Relaxed point defects in AlTaO4 (I41md)

Each is one defect in a periodic cell, named by the atoms that it adds and removes. Nearby atoms may have rearranged, and its site needn't be the most stable one. Unless it was free, the lattice is the bulk crystal's, which may come from another functional.

Ta in place of one O atom (Al16O63Ta17, charge +3), loosely relaxed in r2SCAN:
96
Lattice="6.4677 -6.4677 5.9142 6.4677 6.4677 5.9142 -6.4677 -6.4677 5.9142" pbc="T T T"
O 1.322 0.015 1.358
Al 3.212 -3.243 3.042
O -0.019 -2.015 2.998
O 3.161 1.257 3.045
Al 3.247 3.216 3.035
O 3.106 -1.278 3.068
Ta 0.494 -0.163 3.051
O -1.99 -3.27 4.446
O 4.453 3.205 4.439
O 1.976 -3.248 4.491
O 4.469 -3.235 4.459
Al 3.307 -0.01 4.539
Ta -0.05 -3.235 4.633
O 1.375 0.01 4.697
O -3.207 -5.221 5.935
O 3.278 1.25 5.937
Al 0.009 -6.46 5.995
Al 6.457 -6.451 5.974
O 3.24 -5.224 5.994
O 0.013 -4.52 6.049
Ta 3.192 -3.247 5.999
O -0.051 -1.897 5.981
O 6.437 -1.901 5.959
O 3.315 -1.287 5.985
Al 6.436 0.002 6.016
O 6.422 1.936 6.039
O 6.388 4.534 6.045
O 6.488 -4.472 6.061
Ta -3.188 -3.245 6.056
Ta 3.273 3.214 6.097
Al 6.661 -3.023 7.343
O 1.243 -6.521 7.386
O -1.213 -6.429 7.434
O 1.257 0.021 7.42
O 5.215 -0.003 7.442
O 7.728 -0.024 7.411
Ta 3.205 -6.594 7.523
Ta -3.103 -6.481 7.499
O 5.264 -6.451 7.475
O -1.93 -3.269 7.513
Al -0.02 -3.24 7.512
O 1.936 -3.176 7.499
Ta 3.229 0.051 7.54
O 4.514 3.232 7.537
Al 6.463 3.218 7.484
O 4.602 -3.41 7.562
O 0.007 -8.435 8.9
Ta 4.987 -4.85 8.865
O 0.05 -4.481 8.916
O -0.016 -1.979 8.897
O 6.49 -2.019 8.859
O 6.495 1.987 8.9
Al 3.203 -9.719 8.976
O 3.226 -7.77 9.039
Ta 0.082 -6.461 9.048
Al 2.911 -3.014 9.033
O 9.725 -1.298 8.98
O 3.213 -1.246 8.993
Ta -0.002 -0.021 9.016
Ta 6.487 0.054 9.019
O 3.224 1.306 8.989
O 9.678 1.294 8.998
O 2.966 -5.198 9.063
O 5.234 -6.291 10.272
O 4.424 -3.343 10.251
O 8.453 -3.26 10.35
Ta -0.003 -9.743 10.45
O 1.976 -9.701 10.398
O -1.293 -6.453 10.408
O 1.287 0.011 10.444
Al 3.23 0.014 10.438
O 5.192 0.009 10.44
Al 9.714 0.008 10.448
O 1.26 -6.499 10.542
Al 3.112 -6.546 10.498
Ta -0.067 -3.238 10.542
O 1.902 -3.145 10.481
Ta 6.573 -3.114 10.506
O 7.768 -0.034 10.468
O 3.246 -5.23 11.834
O 3.312 -1.277 11.831
O 9.723 -1.281 11.82
O 3.292 -7.74 11.865
Al 6.476 -6.37 11.92
O 6.442 -4.467 11.917
Ta 3.263 -3.267 12.011
O 6.355 -1.918 11.987
O 5.217 -6.43 13.31
O 1.983 -9.691 13.424
O 1.934 -3.242 13.389
Al 6.446 -3.22 13.394
O 8.403 -3.214 13.392
Ta 3.245 -6.469 13.491
O 4.503 -3.225 13.469
O 6.468 -4.478 14.791
O 5.177 -6.425 16.382

Ta in place of one O atom (Al16O63Ta17, charge +5), loosely relaxed in r2SCAN:
96
Lattice="6.4677 -6.4677 5.9142 6.4677 6.4677 5.9142 -6.4677 -6.4677 5.9142" pbc="T T T"
O 1.272 -0.001 1.423
O 0.018 -1.938 2.942
Al -3.266 -3.283 3.046
O 3.249 1.285 3.037
O 3.29 -1.331 3.093
Ta 0.007 0.005 3.086
Al 3.275 3.245 3.09
O 1.959 -3.265 4.322
O -1.993 -3.203 4.442
O 1.287 0.108 4.489
Al 3.229 0.072 4.519
O 4.478 3.182 4.502
Ta -0.078 -3.191 4.553
O 4.541 -3.414 4.806
O 3.152 -1.205 5.903
Al -0.045 -6.384 5.991
O -3.191 -5.221 5.952
O 3.194 -5.206 6
O 0.03 -4.451 6.001
Ta 2.837 -3.055 5.995
O 0.117 -1.895 5.991
Al 6.513 0.046 6.018
O 3.197 1.262 5.961
O 6.514 4.36 6.018
Ta -3.144 -3.283 6.088
O 6.467 1.903 6.072
Ta 3.207 3.205 6.063
Ta 5.116 -4.826 6.548
O 5.122 -6.589 7.428
O 1.173 -6.514 7.404
O -1.258 -6.44 7.388
O 4.333 -3.258 7.39
O 5.228 -0.018 7.39
O -1.895 -3.187 7.522
Al -0.037 -3.144 7.505
Al 6.81 -2.885 7.503
O 1.257 0.042 7.485
O 7.755 0.005 7.482
Al 6.465 3.205 7.469
O 4.486 3.276 7.492
Ta 3.04 -6.723 7.622
Ta -3.185 -6.524 7.573
O 1.852 -3.17 7.601
Ta 3.262 0.019 7.595
O 6.288 -4.508 8.324
O -0.031 -4.48 8.828
O -0.136 -8.42 8.912
O 3.214 -5.255 8.879
O 6.451 -1.945 8.941
O 3.322 -1.324 8.938
O 6.416 2.015 8.892
Al 9.723 3.154 8.911
Al 3.194 -3.277 8.963
O -0.093 -1.92 9.021
Ta 6.408 0.07 9.002
O 3.303 1.305 8.981
O 9.796 1.252 9.046
O 3.16 -7.84 9.114
Ta -0.081 -6.444 9.054
O 9.778 -1.262 9.061
O 4.498 -3.314 10.32
O 8.395 -3.264 10.335
O 1.475 -0.074 10.313
O 1.274 -6.413 10.419
O 5.193 -6.419 10.41
O 1.972 -3.293 10.368
Al 3.318 -0.031 10.446
Al 9.477 0.008 10.441
O 1.962 -9.81 10.452
Ta 0.067 -9.585 10.475
Al 3.239 -6.46 10.466
O -1.313 -6.419 10.495
Ta -0.01 -3.404 10.462
O 5.177 0.016 10.48
O 7.68 0.045 10.473
Ta 6.433 -3.141 10.569
Al 0.522 -0.486 11.745
O 3.224 -1.286 11.849
O 9.666 -1.23 11.801
O 0.133 -8.312 11.934
O 3.249 -7.734 11.867
Al 6.493 -6.399 11.905
O 3.25 -5.243 11.87
O 6.475 -4.504 11.935
Ta 3.224 -3.277 11.973
O 6.422 -1.927 11.954
O 5.259 -6.472 13.321
O 1.958 -3.283 13.408
O 4.524 -3.265 13.426
Al 6.434 -3.257 13.416
O 8.377 -3.169 13.442
O 2.068 -9.633 13.47
Ta 3.262 -6.518 13.463
O 6.448 -4.445 14.849
Ta 6.465 -6.417 14.902
O 5.582 -6.119 16.786

Ta in place of one O atom (Al16O63Ta17, charge -1), loosely relaxed in r2SCAN:
96
Lattice="6.4677 -6.4677 5.9142 6.4677 6.4677 5.9142 -6.4677 -6.4677 5.9142" pbc="T T T"
O 1.382 -0.028 1.653
Al 3.208 -3.263 2.998
O -0.042 -1.958 2.971
O 3.338 -1.295 3.087
O 3.277 1.309 3.099
Al 3.236 3.233 3.065
Ta 0.01 -0.007 3.203
O 4.465 -3.41 4.313
O 1.954 -3.143 4.373
O -1.962 -3.229 4.474
O 4.482 3.245 4.477
Ta 0.015 -3.217 4.624
O 1.333 -0.016 4.581
Al 3.283 0.037 4.551
O 2.934 -5.226 5.905
Ta 5.04 -4.929 5.886
O 3.317 -1.204 5.94
Al 0.021 -6.464 5.995
O -3.231 -5.234 5.957
O 0.048 -4.511 6.017
Ta 3.19 -3.147 6.008
O 6.472 -1.852 6.045
Al 6.46 0.03 6.005
O 3.212 1.269 5.96
O 6.47 1.966 6.03
O 6.512 4.504 6.045
Ta -3.224 -3.257 6.086
O 0.001 -1.912 6.061
Ta 3.227 3.223 6.091
O 1.256 -6.516 7.434
O -1.195 -6.401 7.393
O 5.318 -6.436 7.427
O 7.693 0.018 7.425
O 5.186 0.057 7.408
Ta 3.237 -6.472 7.52
O -1.918 -3.234 7.511
Al 0.036 -3.142 7.528
Al 6.498 -3.145 7.464
O 1.232 0.008 7.49
O 4.532 3.241 7.505
Al 6.467 3.225 7.489
Ta -3.103 -6.469 7.603
O 4.509 -3.396 7.563
O 1.936 -3.179 7.557
Ta 3.163 -0.007 7.586
O -0.078 -8.393 8.856
O 0.023 -4.457 8.891
O 6.502 -4.498 8.933
Al 3.224 -3.277 8.948
O 6.431 -1.969 8.893
O 9.611 -1.335 8.938
O 9.538 1.268 8.943
O 6.466 1.997 8.916
Al 3.249 -9.679 8.985
O 3.257 -7.767 9.003
Ta 0.059 -6.5 9.045
O 3.232 -5.216 8.99
O -0.051 -1.897 8.978
O 3.326 -1.308 8.974
Ta 6.387 0.023 8.965
O 3.251 1.298 8.992
O 2.016 -9.75 10.403
Al 3.244 -6.498 10.435
O 4.485 -3.259 10.38
Ta -0.011 -3.243 10.446
O 1.984 -3.227 10.369
O 8.447 -3.222 10.383
O 1.424 -0.159 10.448
O 7.67 -0.067 10.446
Al 9.471 -0.104 10.373
Ta 0.036 -9.712 10.548
O 1.317 -6.456 10.473
O 5.19 -6.468 10.536
O -1.269 -6.401 10.458
Ta 6.465 -3.24 10.493
Al 3.305 -0.024 10.462
O 5.173 0.021 10.48
O 3.219 -5.232 11.842
O 9.681 -1.257 11.844
O 3.232 -7.74 11.855
O 6.49 -4.518 11.931
O 6.448 -1.936 11.936
O 3.274 -1.26 11.895
Al 6.457 -6.445 12.014
Ta 3.224 -3.249 11.962
Al 0.478 -0.23 12.007
O 1.956 -9.716 13.432
Ta 3.232 -6.473 13.445
O 5.199 -6.411 13.406
O 4.514 -3.27 13.382
O 1.932 -3.213 13.401
Al 6.459 -3.168 13.38
O 8.422 -3.179 13.43
O 6.553 -4.415 14.695
Ta 6.413 -6.263 15.11
O 4.858 -6.433 16.248

Ta in place of one O atom (Al16O63Ta17, charge +2, atomic moments summing to 0.7 μB), loosely relaxed in r2SCAN:
96
Lattice="6.4677 -6.4677 5.9142 6.4677 6.4677 5.9142 -6.4677 -6.4677 5.9142" pbc="T T T"
O 1.339 0.001 1.349
Al 3.203 -3.243 3.044
O -0.034 -2.021 2.998
O 3.182 1.253 3.048
Al 3.265 3.217 3.032
O 3.131 -1.279 3.064
Ta 0.516 -0.17 3.051
O -2 -3.264 4.446
O 4.472 3.216 4.442
O 1.966 -3.246 4.488
O 4.461 -3.218 4.451
Al 3.315 -0.008 4.543
Ta -0.04 -3.236 4.625
O 1.381 0.002 4.704
O -3.211 -5.224 5.93
O 3.286 1.255 5.937
Al 0.011 -6.472 5.992
Al 6.459 -6.447 5.975
O 3.244 -5.22 5.972
O -0.007 -4.525 6.04
O 6.463 -4.5 6.016
Ta 3.207 -3.232 6.022
O -0.066 -1.902 5.984
O 6.431 -1.933 6.025
O 3.312 -1.275 5.978
Al 6.439 -0.005 6.024
O 6.439 1.941 6.022
O 6.4 4.537 6.05
Ta -3.199 -3.247 6.052
Ta 3.283 3.224 6.097
O 1.247 -6.509 7.387
O -1.208 -6.435 7.431
Al 6.633 -3.113 7.418
O 1.25 0.016 7.416
O 5.21 0.012 7.438
O 7.726 -0.004 7.41
Ta -3.099 -6.484 7.499
Ta 3.217 -6.542 7.524
O 5.276 -6.429 7.492
O -1.934 -3.266 7.51
Al -0.027 -3.226 7.5
O 1.882 -3.164 7.475
Ta 3.22 0.054 7.541
O 4.523 3.225 7.534
Al 6.468 3.216 7.485
O 4.454 -3.366 7.593
O 0.006 -8.434 8.891
Ta 5.04 -4.854 8.934
O 0.038 -4.484 8.915
O -0.031 -1.972 8.894
O 6.503 -1.98 8.875
O 6.49 1.988 8.896
Al 3.204 -9.708 8.973
O 3.216 -7.765 9.009
Ta 0.091 -6.454 9.044
O 2.966 -5.191 9.035
Al 2.955 -3.052 8.968
O 3.212 -1.253 8.983
O 9.717 -1.295 8.978
Ta 6.478 0.041 9.024
O 3.216 1.307 8.991
O 9.68 1.295 8.996
O 5.185 -6.343 10.326
O 4.457 -3.333 10.273
O 8.488 -3.266 10.347
O 1.968 -9.688 10.394
O -1.279 -6.47 10.42
O 1.926 -3.144 10.434
O 1.286 -0.003 10.44
Al 3.228 0.005 10.433
O 5.183 0.016 10.441
Al 9.708 0.008 10.447
Ta -0.015 -9.704 10.474
O 1.271 -6.523 10.539
Al 3.142 -6.548 10.488
Ta -0.041 -3.217 10.533
Ta 6.609 -3.143 10.501
O 7.768 -0.019 10.469
O 3.229 -5.227 11.832
O 3.315 -1.277 11.826
O 9.724 -1.271 11.835
O 3.272 -7.742 11.871
Al 6.453 -6.382 11.907
O 6.46 -4.473 11.941
Ta 3.27 -3.264 11.993
O 6.367 -1.918 11.982
O 5.207 -6.428 13.313
O 1.984 -9.707 13.425
O 1.938 -3.237 13.383
Al 6.449 -3.222 13.391
O 8.412 -3.221 13.393
Ta 3.234 -6.466 13.485
O 4.5 -3.23 13.457
O 6.463 -4.474 14.808
Ta 6.46 -6.468 14.929
O 5.172 -6.445 16.381

Ta in place of one O atom (Al16O63Ta17, charge +4, atomic moments summing to 0.7 μB), loosely relaxed in r2SCAN:
96
Lattice="6.4677 -6.4677 5.9142 6.4677 6.4677 5.9142 -6.4677 -6.4677 5.9142" pbc="T T T"
O 1.302 -0.087 1.477
Al -3.243 -3.282 3.049
O -0.007 -1.937 2.954
O 3.256 1.282 3.039
O 3.326 -1.332 3.106
Al 3.267 3.24 3.084
O 1.97 -3.226 4.337
O -1.982 -3.225 4.454
O 1.294 0.096 4.491
Al 3.237 0.056 4.524
O 4.483 3.189 4.495
Ta -0.063 -3.178 4.559
O 4.549 -3.43 4.776
O 3.16 -1.212 5.911
Al -0.022 -6.386 5.992
O -3.219 -5.218 5.967
O 3.159 -5.207 5.992
O 0.055 -4.452 6.007
Ta 2.886 -3.08 6.01
O 0.089 -1.895 6.003
Al 6.499 0.049 6.025
O 3.203 1.255 5.962
O 6.513 4.384 6.009
Ta -3.157 -3.271 6.098
O 6.476 1.913 6.066
Ta 3.211 3.192 6.064
Ta 5.12 -4.808 6.474
O 5.18 -6.606 7.36
O 1.193 -6.529 7.414
O -1.243 -6.435 7.384
O 4.404 -3.178 7.413
O 5.218 -0.016 7.411
O -1.899 -3.205 7.522
Al -0.026 -3.166 7.501
Al 6.739 -2.883 7.515
O 1.252 0.027 7.476
O 7.741 0.005 7.467
Al 6.47 3.222 7.47
O 4.496 3.261 7.492
Ta 3.068 -6.711 7.6
Ta -3.186 -6.53 7.572
O 1.877 -3.178 7.6
Ta 3.234 0.003 7.603
O 6.309 -4.518 8.346
O -0.022 -4.489 8.839
O -0.148 -8.43 8.909
O 3.257 -5.245 8.858
O 6.441 2.024 8.892
Al 9.73 3.17 8.918
Ta 6.48 -6.442 9.001
Al 3.221 -3.267 8.96
O -0.069 -1.943 8.986
O 6.462 -1.934 8.965
O 3.283 -1.308 8.98
O 9.769 -1.271 9.033
Ta 6.416 0.081 9.024
O 3.27 1.301 8.991
O 9.76 1.27 9.016
O 3.202 -7.83 9.095
Ta -0.08 -6.459 9.054
O 4.507 -3.313 10.325
O 8.404 -3.275 10.335
O 1.994 -9.782 10.434
O 1.288 -6.425 10.408
O 5.198 -6.411 10.421
O 1.985 -3.295 10.362
O 1.376 -0.044 10.393
Al 9.57 0.003 10.434
Ta 0.102 -9.606 10.484
Al 3.249 -6.458 10.457
O -1.304 -6.421 10.508
Ta 0.001 -3.378 10.463
Al 3.266 -0.013 10.462
O 5.171 0.043 10.482
O 7.715 0.041 10.466
Ta 6.44 -3.152 10.572
O 3.258 -1.283 11.842
O 9.665 -1.248 11.803
Al 0.337 -0.379 11.828
O 0.13 -8.315 11.93
O 3.253 -7.733 11.859
Al 6.494 -6.408 11.919
O 3.242 -5.235 11.858
O 6.485 -4.507 11.944
O 6.432 -1.927 11.948
Ta 3.221 -3.263 11.972
O 5.243 -6.462 13.32
O 1.96 -3.256 13.41
O 4.527 -3.272 13.42
Al 6.441 -3.262 13.425
O 8.388 -3.17 13.442
O 2.034 -9.627 13.46
Ta 3.242 -6.5 13.456
Ta 6.422 -6.438 14.928
O 6.471 -4.459 14.851
O 5.324 -6.249 16.615

Ta in place of one O atom (Al16O63Ta17, charge +6, atomic moments summing to 0.6 μB), loosely relaxed in r2SCAN:
96
Lattice="6.4677 -6.4677 5.9142 6.4677 6.4677 5.9142 -6.4677 -6.4677 5.9142" pbc="T T T"
O 1.253 0.075 1.454
Al -3.253 -3.287 3.049
O 0.049 -1.942 2.952
O 3.255 -1.347 3.086
Ta 0.025 -0.013 3.11
O 3.245 1.29 3.062
O 1.995 -3.303 4.373
O -1.994 -3.193 4.451
O 1.288 0.098 4.522
Al 3.221 0.05 4.536
O 4.458 3.202 4.493
Ta -0.063 -3.19 4.577
O 4.668 -3.48 4.866
O 3.183 -1.227 5.902
Al -0.057 -6.384 5.984
O 3.296 -5.25 6.015
O -3.179 -5.228 5.954
O -0.018 -4.445 6.014
Ta 2.941 -3.082 6.023
O 0.071 -1.88 6.002
Al 6.503 0.042 6.02
O 3.217 1.253 5.951
O 6.443 1.911 6.045
O 6.532 4.411 6.022
Ta -3.149 -3.279 6.086
O 6.555 -1.915 6.073
Ta 5.226 -4.975 6.518
O -1.281 -6.481 7.384
O 1.152 -6.469 7.386
O 4.403 -3.339 7.394
O 5.231 -0.022 7.372
O 5.042 -6.601 7.543
O -1.92 -3.181 7.541
Al -0.045 -3.106 7.497
O 7.743 -0.006 7.491
O 1.251 0.061 7.472
Al 6.437 3.218 7.471
O 4.486 3.308 7.475
Ta 3.011 -6.752 7.643
Ta -3.183 -6.486 7.615
O 1.869 -3.185 7.562
Al 6.768 -2.877 7.575
Ta 3.25 0.009 7.585
O 6.317 -4.518 8.347
O -0.082 -8.386 8.814
O -0.038 -4.443 8.828
O 3.151 -5.272 8.907
Al 3.198 -3.309 8.949
O 3.362 -1.35 8.894
O 6.391 2.029 8.896
Al 9.645 3.15 8.859
Ta -0.064 -6.353 9.035
Al 9.718 -3.21 9
O -0.106 -1.883 9.021
O 6.434 -1.926 8.989
Ta 6.388 0.095 8.986
O 3.379 1.316 8.953
O 3.12 -7.861 9.135
O 9.746 -1.262 9.073
O 9.812 1.252 9.06
O 1.572 -0.001 10.15
O 1.942 -3.278 10.337
O 4.466 -3.305 10.346
O 8.382 -3.28 10.332
Ta 0.061 -9.426 10.363
O 1.244 -6.481 10.44
O 5.182 -6.404 10.417
Al 3.375 0.014 10.408
Al 9.423 -0.002 10.443
O 1.932 -9.822 10.459
O -1.316 -6.476 10.461
Al 3.239 -6.471 10.465
Ta -0.055 -3.336 10.482
O 5.176 -0.016 10.503
O 7.654 0.091 10.474
Ta 6.425 -3.153 10.573
Al 0.994 -0.615 11.695
O 2.911 -1.239 11.83
O 9.631 -1.236 11.8
O 3.255 -7.731 11.877
Al 6.477 -6.404 11.91
O 3.193 -5.246 11.867
O 6.456 -4.51 11.944
Ta 3.177 -3.312 11.941
O 6.434 -1.931 11.941
Ta 9.652 -3.272 11.983
O 5.247 -6.445 13.326
O 1.917 -3.309 13.398
Al 6.413 -3.267 13.374
O 4.482 -3.218 13.382
O 8.373 -3.196 13.446
O 2.039 -9.643 13.456
Ta 3.266 -6.533 13.472
Ta 6.478 -6.374 14.907
O 6.397 -4.408 14.852
O 5.832 -6.098 16.884

Ta in place of one Al atom (Al15O64Ta17, charge +1, atomic moments summing to 0.8 μB), loosely relaxed in r2SCAN:
96
Lattice="6.4677 -6.4677 5.9142 6.4677 6.4677 5.9142 -6.4677 -6.4677 5.9142" pbc="T T T"
O 1.282 0.001 1.557
O 0 -1.973 2.973
Al -3.228 -3.24 3.059
Al 3.227 -3.24 3.059
O 3.251 -1.294 3.073
O 3.252 1.295 3.072
Ta 0.001 0 3.164
O -1.98 -3.226 4.461
O 1.98 -3.227 4.461
O 4.498 -3.241 4.465
Al 3.235 0.001 4.54
O 4.498 3.242 4.465
Ta 0 -3.235 4.595
O 1.301 0.001 4.56
O 3.246 -1.255 5.935
O 3.247 1.256 5.935
Al 0 -6.468 5.996
O -3.216 -5.214 5.95
O 3.217 -5.214 5.951
O -0.001 -4.519 6.026
O 6.467 -4.475 6.031
O 0 -1.937 6.022
O 6.467 -1.928 6.033
Al 0 0.001 6.004
Al 6.467 0 6.022
O 6.467 1.929 6.034
O 6.468 4.477 6.031
Ta -3.226 -3.229 6.082
Ta 3.227 -3.229 6.081
O -1.234 -6.468 7.412
O 1.234 -6.467 7.412
O 1.258 0.001 7.377
O 5.215 0 7.414
O 7.72 0.001 7.414
O 5.186 -6.468 7.472
O -1.937 -3.219 7.512
Al 0 -3.204 7.471
O 1.937 -3.22 7.512
O 4.531 -3.238 7.499
Al 6.468 -3.205 7.501
O 4.531 3.241 7.499
Al 6.468 3.207 7.502
Ta -3.179 -6.469 7.563
Ta 3.179 -6.469 7.563
Ta 3.229 -0.001 7.557
O 0 -8.445 8.867
O 0 -4.49 8.867
O 6.467 -4.494 8.887
O 0 -1.976 8.921
O 6.468 -1.977 8.9
O 6.467 1.978 8.9
O 3.215 -7.762 8.988
Ta 0.001 -6.467 9.033
O 3.215 -5.173 8.986
Al 3.24 -3.228 8.973
Al 9.695 -3.228 8.973
O 3.265 -1.297 8.976
O 9.67 -1.297 8.976
Ta 0 0 8.963
Ta 6.468 0 9.008
O 3.265 1.298 8.975
O 9.67 1.297 8.975
O 1.97 -9.709 10.379
O 1.97 -3.227 10.379
O 4.488 -3.24 10.375
O 8.448 -3.241 10.376
O 1.42 0.001 10.415
Al 3.317 0.001 10.444
Al 9.619 0.001 10.444
Ta 0 -9.61 10.462
O -1.286 -6.467 10.454
O 1.286 -6.466 10.455
Al 3.233 -6.467 10.455
O 5.167 -6.467 10.473
Ta 0 -3.325 10.463
Ta 6.468 -3.234 10.508
O 5.195 0.001 10.466
O 7.74 0.002 10.467
O 3.221 -7.723 11.85
O 3.222 -5.212 11.85
Ta 0 0.001 11.8
O 6.467 -4.529 11.936
O 6.467 -1.948 11.939
O 3.251 -1.253 11.864
O 9.684 -1.253 11.864
Ta 3.242 -3.239 11.996
Ta 9.694 -3.239 11.996
O 5.209 -6.468 13.291
O 1.937 -9.707 13.413
Al 6.468 -3.262 13.385
O 1.937 -3.227 13.413
O 4.531 -3.246 13.426
O 8.405 -3.246 13.426
Ta 3.239 -6.469 13.471
O 6.467 -4.491 14.835
O 5.047 -6.467 16.329
